Relaxed structures: ZrC on InAs(110)

The contact is strained to fit the semiconductor's face, in one or more orientations, and the learned potential PET-MAD chose the terminations. DFT then relaxed each cell, with the semiconductor's middle held.

A periodic cell with two interfaces (As52C55In49Zr66), relaxed in r2SCAN:
222
Lattice="8.6379 0 0 0 12.2159 0 2.8708 5.7953 42.3934" pbc="T T T"
As 2.16 1.527 1.08
As 6.478 1.527 1.08
In 4.319 6.108 1.08
In 8.638 6.108 1.08
As 2.16 7.635 1.08
As 6.478 7.635 1.08
In 4.319 12.216 1.08
In 8.638 12.216 1.08
In 2.16 3.054 3.239
In 6.478 3.054 3.239
As 4.319 4.581 3.239
As 8.638 4.581 3.239
In 2.16 9.162 3.239
In 6.478 9.162 3.239
As 4.319 10.689 3.239
As 8.638 10.689 3.239
As 2.159 1.527 5.399
As 6.478 1.527 5.399
In 4.319 6.108 5.399
In 8.638 6.108 5.399
As 2.159 7.635 5.399
As 6.478 7.635 5.399
In 4.319 12.216 5.399
In 8.638 12.216 5.399
As 8.515 4.263 7.387
As 4.077 4.478 7.487
As 4.546 10.806 7.512
As 8.939 10.767 7.499
In 2.059 2.799 7.614
In 6.219 2.967 7.606
In 6.746 9.324 7.562
In 2.51 9.067 7.692
In 8.491 12.087 9.815
In 8.523 4.49 9.948
In 3.976 8.078 9.932
In 4.472 11.847 9.907
In 3.56 4.828 10.018
As 2.324 1.718 10.144
As 6.013 2.249 10.249
As 6.904 9.26 10.332
As 6.217 5.942 10.373
As 1.141 6.901 10.354
As 1.855 10.198 10.487
Zr 9.208 1.771 12.341
Zr 3.725 2.835 12.367
Zr 6.839 3.974 12.385
Zr 1.399 5.122 12.443
Zr 7.642 7.29 12.356
Zr 5.275 9.54 12.435
Zr 8.432 10.567 12.393
Zr 2.905 11.721 12.442
Zr 6.108 12.84 12.388
Zr 4.528 6.221 12.483
Zr 2.15 8.393 12.476
C 1.88 3.178 13.544
C 7.361 2.1 13.566
C 5.02 4.336 13.582
C 8.167 5.445 13.595
C 5.807 7.683 13.605
C 8.936 8.773 13.602
C 3.434 9.92 13.638
C 6.577 10.975 13.583
C 1.07 12.143 13.558
C 4.26 13.241 13.55
C 2.648 6.527 13.654
Zr 5.55 2.484 15.061
Zr 8.689 3.604 15.061
Zr 3.201 4.708 15.091
Zr 6.345 5.822 15.081
Zr 9.466 6.925 15.087
Zr 3.982 8.056 15.105
Zr 7.122 9.15 15.076
Zr 1.612 10.265 15.089
Zr 4.763 11.375 15.081
Zr 7.906 12.489 15.06
Zr 2.402 13.601 15.059
C 6.842 3.961 16.348
C 9.194 13.959 16.345
C 3.695 2.846 16.352
C 1.341 5.068 16.362
C 4.484 6.184 16.366
C 7.618 7.296 16.367
C 2.125 8.416 16.368
C 5.267 9.527 16.369
C 8.402 10.634 16.36
C 2.91 11.748 16.358
C 6.056 12.857 16.351
Zr 1.866 3.228 17.752
Zr 5.01 4.333 17.756
Zr 8.15 5.444 17.757
Zr 2.649 6.559 17.76
Zr 5.793 7.67 17.758
Zr 8.928 8.784 17.759
Zr 3.435 9.898 17.76
Zr 6.575 11.006 17.755
Zr 9.717 12.117 17.751
Zr 4.22 13.227 17.754
Zr 7.364 14.334 17.751
C 8.66 3.593 19.095
C 3.165 4.705 19.097
C 6.306 5.813 19.098
C 9.444 6.926 19.095
C 3.948 8.036 19.097
C 7.089 9.154 19.093
C 1.591 10.265 19.097
C 4.731 11.374 19.095
C 7.874 12.484 19.095
C 2.377 13.594 19.095
C 5.518 14.704 19.092
Zr 6.822 3.962 20.446
Zr 9.961 5.07 20.45
Zr 4.463 6.181 20.435
Zr 7.604 7.29 20.436
Zr 2.106 8.41 20.434
Zr 5.243 9.521 20.433
Zr 8.389 10.64 20.437
Zr 2.892 11.749 20.438
Zr 6.033 12.858 20.448
Zr 9.176 13.965 20.443
Zr 3.677 2.854 20.454
C 1.844 3.228 21.837
C 4.983 4.334 21.842
C 8.13 5.446 21.831
C 2.634 6.554 21.827
C 5.771 7.668 21.826
C 8.917 8.775 21.825
C 3.413 9.887 21.826
C 6.552 11.004 21.827
C 9.697 12.123 21.834
C 4.197 13.229 21.83
C 7.338 14.341 21.841
Zr 8.629 3.579 23.132
Zr 3.152 4.706 23.133
Zr 6.277 5.797 23.111
Zr 9.43 6.929 23.107
Zr 3.906 8.021 23.094
Zr 7.062 9.158 23.068
Zr 10.202 10.277 23.107
Zr 4.692 11.374 23.107
Zr 7.859 12.494 23.136
Zr 2.339 13.583 23.134
Zr 5.496 14.699 23.136
C 7.602 7.296 24.549
C 6.831 3.999 24.63
C 9.958 5.076 24.648
C 4.446 6.157 24.619
C 2.105 8.407 24.586
C 5.233 9.511 24.582
C 8.372 10.672 24.592
C 2.871 11.72 24.574
C 6.015 12.863 24.607
C 9.134 13.974 24.608
C 3.696 15.08 24.639
Zr 5.781 7.707 25.664
Zr 8.884 8.823 25.718
Zr 3.342 9.874 25.745
Zr 4.174 13.188 25.747
Zr 8.089 5.479 25.765
Zr 2.633 6.542 25.809
Zr 6.53 10.975 25.758
Zr 7.331 14.322 25.836
Zr 1.852 15.461 25.758
Zr 4.969 4.337 25.853
Zr 9.685 12.12 25.87
As 6.986 8.896 27.787
As 7.358 12.417 27.817
As 2.941 4.688 27.914
As 9.896 10.313 27.935
As 3.546 11.458 27.948
As 7.086 4.444 28.071
In 9.45 7.384 28.181
In 4.319 8.123 28.198
In 9.305 14.631 28.303
In 5.128 14.658 28.253
In 2.851 5.454 30.541
In 7.022 5.655 30.47
In 3.069 12.085 30.516
In 7.33 12.129 30.483
As 4.848 7.173 30.587
As 9.315 6.955 30.705
As 5.171 13.646 30.674
As 9.525 13.564 30.679
As 7.192 10.36 32.492
In 5.013 8.834 32.627
In 9.359 8.846 32.563
As 2.881 10.385 32.553
As 7.179 16.489 32.74
In 9.346 14.997 32.847
As 2.9 16.41 32.833
In 5.069 14.97 32.904
As 5.057 7.359 34.829
As 9.366 7.388 34.802
In 2.853 11.846 34.794
In 7.197 11.802 34.765
In 7.222 5.841 34.853
In 2.882 5.86 34.865
As 5.041 13.322 34.914
As 9.327 13.36 34.888
In 5.03 8.849 36.995
In 9.349 8.849 36.995
As 2.871 10.376 36.995
As 7.19 10.376 36.995
In 5.03 14.957 36.995
In 9.349 14.957 36.995
As 2.871 16.484 36.995
As 7.19 16.484 36.995
In 2.871 5.795 39.154
In 7.19 5.795 39.154
As 5.03 7.322 39.154
As 9.349 7.322 39.154
In 2.871 11.903 39.154
In 7.19 11.903 39.154
As 5.03 13.43 39.154
As 9.349 13.43 39.154
In 5.03 8.849 41.314
In 9.349 8.849 41.314
As 2.871 10.376 41.314
As 7.19 10.376 41.314
In 5.03 14.957 41.314
In 9.349 14.957 41.314
As 2.871 16.484 41.314
As 7.19 16.484 41.314

A periodic cell with two interfaces (As38C40In38Zr48), relaxed in r2SCAN:
164
Lattice="0 6.1079 0 -12.9569 0 0 2.9037 -2.8551 42.4745" pbc="T T T"
In -8.638 0 1.08
In -4.319 0 1.08
In 0 0 1.08
As -10.797 1.527 1.08
As -6.478 1.527 1.08
As -2.159 1.527 1.08
In -10.797 3.054 3.239
In -6.478 3.054 3.239
In -2.159 3.054 3.239
As -8.638 4.581 3.239
As -4.319 4.581 3.239
As 0 4.581 3.239
In -8.638 0 5.399
In -4.319 0 5.399
In 0 0 5.399
As -10.797 1.527 5.399
As -6.478 1.527 5.399
As -2.159 1.527 5.399
As -8.637 4.312 7.301
In -2.159 3.09 7.555
As -4.269 4.655 7.61
As -0.049 4.655 7.61
In -10.952 2.93 7.655
In -6.322 2.929 7.655
In -8.637 -0.243 9.348
In -3.685 5.371 10.132
In -0.635 5.366 10.133
In -11.567 1.982 10.218
In -5.706 1.983 10.218
As -2.156 2.401 10.454
As -8.636 2.128 10.68
As -10.733 4.983 10.694
As -6.542 4.983 10.695
Zr -2.159 0.174 12.623
Zr -8.636 0.127 12.65
Zr -5.399 0.119 12.749
Zr -10.235 3.183 12.728
Zr -7.037 3.182 12.729
Zr -3.785 3.167 12.662
Zr -0.532 3.169 12.663
Zr -11.874 0.119 12.75
C -3.746 1.205 13.818
C -0.57 1.206 13.817
C -2.158 4.208 13.785
C -10.255 1.122 13.874
C -7.018 1.122 13.873
C -11.891 4.21 13.871
C -8.636 4.202 13.864
C -5.381 4.208 13.873
Zr -10.253 -0.911 15.347
Zr -7.017 -0.911 15.347
Zr -3.772 -0.924 15.336
Zr -0.545 -0.923 15.334
Zr -11.883 2.148 15.341
Zr -8.635 2.122 15.349
Zr -5.39 2.149 15.342
Zr -2.159 2.14 15.315
C -8.635 0.118 16.614
C -5.388 0.116 16.599
C -2.158 0.127 16.581
C 1.072 0.115 16.599
C -10.257 3.17 16.607
C -7.014 3.168 16.608
C -3.775 3.186 16.596
C -0.541 3.185 16.596
Zr -10.256 1.123 17.993
Zr -7.012 1.123 17.998
Zr -3.778 1.124 17.994
Zr -0.542 1.124 17.989
Zr -8.633 4.173 17.994
Zr -5.393 4.175 17.996
Zr -2.16 4.173 17.99
Zr 1.078 4.176 17.988
C -10.255 -0.91 19.316
C -7.012 -0.908 19.321
C -3.776 -0.904 19.319
C -0.544 -0.904 19.314
C -8.633 2.14 19.321
C -5.392 2.141 19.321
C -2.161 2.142 19.316
C 1.077 2.139 19.317
Zr -8.629 0.101 20.645
Zr 1.078 0.102 20.636
Zr -10.252 3.16 20.646
Zr -5.394 0.105 20.662
Zr -2.165 0.105 20.651
Zr -7.009 3.161 20.664
Zr -3.78 3.165 20.668
Zr -0.545 3.162 20.653
C -10.253 1.11 22.024
C -7.004 1.115 22.044
C -0.549 1.112 22.03
C -8.629 4.165 22.032
C -5.393 4.169 22.047
C -2.166 4.165 22.04
C 1.077 4.164 22.022
C -3.781 1.119 22.051
Zr -10.252 -0.906 23.274
Zr -7.007 -0.897 23.32
Zr -3.781 -0.891 23.336
Zr -0.548 -0.9 23.292
Zr -8.632 2.121 23.289
Zr -5.397 2.143 23.325
Zr -2.162 2.137 23.305
Zr 1.08 2.115 23.27
C 1.082 0.062 24.739
C -8.639 0.077 24.766
C -5.401 0.091 24.848
C -2.159 0.084 24.812
C -10.252 3.082 24.76
C -0.543 3.109 24.78
C -7.014 3.15 24.812
C -3.778 3.187 24.836
Zr -10.273 1.063 25.927
Zr -0.518 1.104 25.943
Zr -8.65 4.141 25.89
Zr 1.085 4.103 25.852
Zr -2.14 4.16 25.946
Zr -7.037 1.143 25.966
Zr -3.77 1.186 25.976
Zr -5.407 4.153 25.981
As -5.509 2.12 28.028
As -1.886 2.262 28.028
As 1.176 2.314 28.043
As -9.001 2.369 28.051
In 0.78 -0.45 28.3
In -7.938 -0.363 28.352
In -3.483 -0.315 28.408
In -9.956 3.192 30.539
In -5.675 3.187 30.486
In -1.418 3.177 30.529
As -7.819 -1.357 30.734
As 0.786 -1.426 30.699
As -3.541 -1.362 30.755
As -10.03 1.676 32.713
As -5.706 1.742 32.728
As -1.396 1.697 32.732
In -7.842 0.214 32.83
In -3.568 0.219 32.849
In 0.754 0.177 32.779
As -3.559 -1.352 34.947
As -7.888 -1.348 34.939
As 0.76 -1.342 34.928
In -10.047 3.227 34.888
In -5.725 3.25 34.913
In -1.393 3.238 34.902
In -7.894 0.199 37.076
In -3.575 0.199 37.076
In 0.744 0.199 37.076
As -10.053 1.726 37.076
As -5.734 1.726 37.076
As -1.415 1.726 37.076
As -7.894 -1.328 39.235
As -3.575 -1.328 39.235
As 0.744 -1.328 39.235
In -10.053 3.253 39.235
In -5.734 3.253 39.235
In -1.415 3.253 39.235
In -7.894 0.199 41.395
In -3.575 0.199 41.395
In 0.744 0.199 41.395
As -10.053 1.726 41.395
As -5.734 1.726 41.395
As -1.415 1.726 41.395

A periodic cell with two interfaces (As52C50In49Zr61), relaxed in r2SCAN:
212
Lattice="0 6.1079 0 -17.2759 0 0 0.9342 -0.3609 42.3228" pbc="T T T"
In -12.957 0 1.08
In -8.638 0 1.08
In -4.319 0 1.08
In 0 0 1.08
As -15.116 1.527 1.08
As -10.797 1.527 1.08
As -6.478 1.527 1.08
As -2.16 1.527 1.08
In -15.116 3.054 3.239
In -10.797 3.054 3.239
In -6.478 3.054 3.239
In -2.16 3.054 3.239
As -12.957 4.581 3.239
As -8.638 4.581 3.239
As -4.319 4.581 3.239
As 0 4.581 3.239
In -12.957 0 5.399
In -8.638 0 5.399
In -4.319 0 5.399
In 0 0 5.399
As -15.116 1.527 5.399
As -10.797 1.527 5.399
As -6.478 1.527 5.399
As -2.159 1.527 5.399
As -4.347 4.546 7.524
As -0.029 4.563 7.521
In -10.799 3.043 7.568
In -6.518 3.03 7.6
In -2.184 3.05 7.56
In -15.127 3.075 7.553
As -12.965 4.581 7.56
As -8.649 4.591 7.569
In -4.316 -0.021 9.644
In -0.069 0.015 9.628
In -13.046 0.041 9.698
As -15.213 1.532 9.699
As -10.831 1.498 9.701
As -2.202 1.534 9.729
In -8.638 -0.018 9.769
As -6.457 1.488 9.78
As -8.611 4.352 11.759
As -13.184 4.616 11.821
As -4.293 4.623 11.828
As -0.118 4.61 11.77
In -15.288 3.019 11.874
In -10.981 2.986 11.908
In -2.201 3.011 11.934
In -6.358 2.937 12.019
In -8.098 5.29 14.14
In -14.004 5.441 14.2
In -0.149 5.595 14.174
In -3.88 5.721 14.158
In -11.79 1.811 14.251
As -2.063 2.025 14.449
As -5.627 2.097 14.531
As -15.598 2.188 14.471
As -8.921 2.137 14.632
As -10.907 5.208 14.692
Zr -2.058 0.182 16.537
Zr -3.813 3.198 16.468
Zr -0.328 3.186 16.457
Zr -15.803 0.192 16.573
Zr -5.605 0.197 16.595
Zr -14.129 3.184 16.582
Zr -7.271 3.188 16.588
Zr -12.375 0.145 16.723
Zr -9.07 0.242 16.677
Zr -10.655 3.287 16.657
C -3.815 1.201 17.61
C -0.317 1.203 17.603
C -15.858 4.219 17.642
C -5.518 4.246 17.645
C -2.06 4.221 17.605
C -14.169 1.22 17.713
C -7.251 1.206 17.738
C -10.719 1.202 17.818
C -12.428 4.24 17.769
C -8.966 4.247 17.765
Zr -2.068 2.223 19.122
Zr -3.797 5.241 19.128
Zr -0.342 5.236 19.127
Zr -15.893 2.207 19.154
Zr -12.424 2.213 19.222
Zr -8.968 2.218 19.231
Zr -5.516 2.212 19.165
Zr -14.169 5.226 19.198
Zr -7.254 5.251 19.194
Zr -10.696 5.251 19.253
C -15.907 0.162 20.376
C -12.444 0.161 20.434
C -8.959 0.17 20.442
C -5.504 0.168 20.395
C -2.069 0.167 20.35
C -14.18 3.22 20.412
C -10.705 3.225 20.449
C -7.227 3.225 20.424
C -3.786 3.223 20.37
C -0.353 3.221 20.356
Zr -0.357 1.177 21.747
Zr -14.179 1.184 21.768
Zr -10.699 1.183 21.804
Zr -7.229 1.186 21.788
Zr -3.788 1.182 21.755
Zr -15.913 4.236 21.763
Zr -12.44 4.236 21.794
Zr -8.959 4.239 21.807
Zr -5.506 4.243 21.772
Zr -2.074 4.239 21.755
C -15.909 2.197 23.059
C -12.441 2.199 23.078
C -8.964 2.207 23.092
C -5.508 2.201 23.084
C -2.074 2.205 23.061
C -14.179 5.252 23.078
C -10.702 5.257 23.092
C -7.228 5.255 23.097
C -3.789 5.253 23.079
C -0.352 5.25 23.061
Zr -15.91 0.169 24.359
Zr -12.442 0.165 24.361
Zr -8.963 0.168 24.389
Zr -5.505 0.168 24.392
Zr -2.075 0.169 24.388
Zr -14.18 3.222 24.361
Zr -10.699 3.219 24.377
Zr -7.231 3.223 24.392
Zr -3.788 3.221 24.39
Zr -0.36 3.218 24.372
C -14.174 1.187 25.727
C -10.698 1.177 25.741
C -0.359 1.175 25.75
C -15.906 4.24 25.737
C -12.435 4.237 25.732
C -7.238 1.183 25.779
C -3.79 1.18 25.78
C -8.968 4.233 25.753
C -5.513 4.236 25.783
C -2.073 4.232 25.763
Zr -12.454 2.196 26.933
Zr -14.184 5.276 26.943
Zr -10.716 5.255 26.937
Zr -15.894 2.203 26.966
Zr -8.969 2.209 26.973
Zr -5.51 2.205 27.011
Zr -2.062 2.213 27.017
Zr -7.245 5.256 26.996
Zr -3.783 5.253 27.023
Zr -0.341 5.252 26.972
C -15.863 0.197 28.416
C -12.44 0.181 28.398
C -14.17 3.213 28.412
C -10.71 3.187 28.414
C -0.331 3.201 28.447
C -8.984 0.123 28.463
C -2.064 0.128 28.512
C -5.521 0.2 28.498
C -7.281 3.229 28.493
C -3.795 3.22 28.519
Zr -10.76 1.161 29.484
Zr -12.494 4.215 29.478
Zr -0.25 1.146 29.571
Zr -14.163 1.183 29.595
Zr -7.252 1.168 29.614
Zr -3.824 1.179 29.648
Zr -5.53 4.247 29.624
Zr -15.875 4.253 29.564
Zr -9.032 4.25 29.551
Zr -2.002 4.275 29.644
As -16.11 2.436 31.505
As -5.579 2.405 31.481
As -14.084 5.217 31.528
As -11.932 2.383 31.556
As -3.59 5.183 31.623
As -7.707 5.217 31.668
As -0.278 5.273 31.665
In -11.254 5.142 31.984
In -9.032 2.03 32.092
In -1.654 1.953 32.1
Zr -5.608 0.218 32.585
In -14.071 1.554 32.769
In 0.744 5.607 34.474
As -9.804 1.383 34.637
As -1.273 1.273 34.657
In -11.816 5.61 34.667
In -3.293 5.717 34.758
In -7.806 -0.23 34.935
As -5.505 1.085 34.973
As -14.186 0.738 35.153
In -14.182 2.693 36.924
In -9.863 2.693 36.924
In -5.544 2.693 36.924
In -1.225 2.693 36.924
As -16.342 4.22 36.924
As -12.023 4.22 36.924
As -7.704 4.22 36.924
As -3.385 4.22 36.924
As -14.182 1.166 39.084
As -9.863 1.166 39.084
As -5.544 1.166 39.084
As -1.225 1.166 39.084
In -16.342 5.747 39.084
In -12.023 5.747 39.084
In -7.704 5.747 39.084
In -3.385 5.747 39.084
In -14.182 2.693 41.243
In -9.863 2.693 41.243
In -5.544 2.693 41.243
In -1.225 2.693 41.243
As -16.342 4.22 41.243
As -12.023 4.22 41.243
As -7.704 4.22 41.243
As -3.385 4.22 41.243
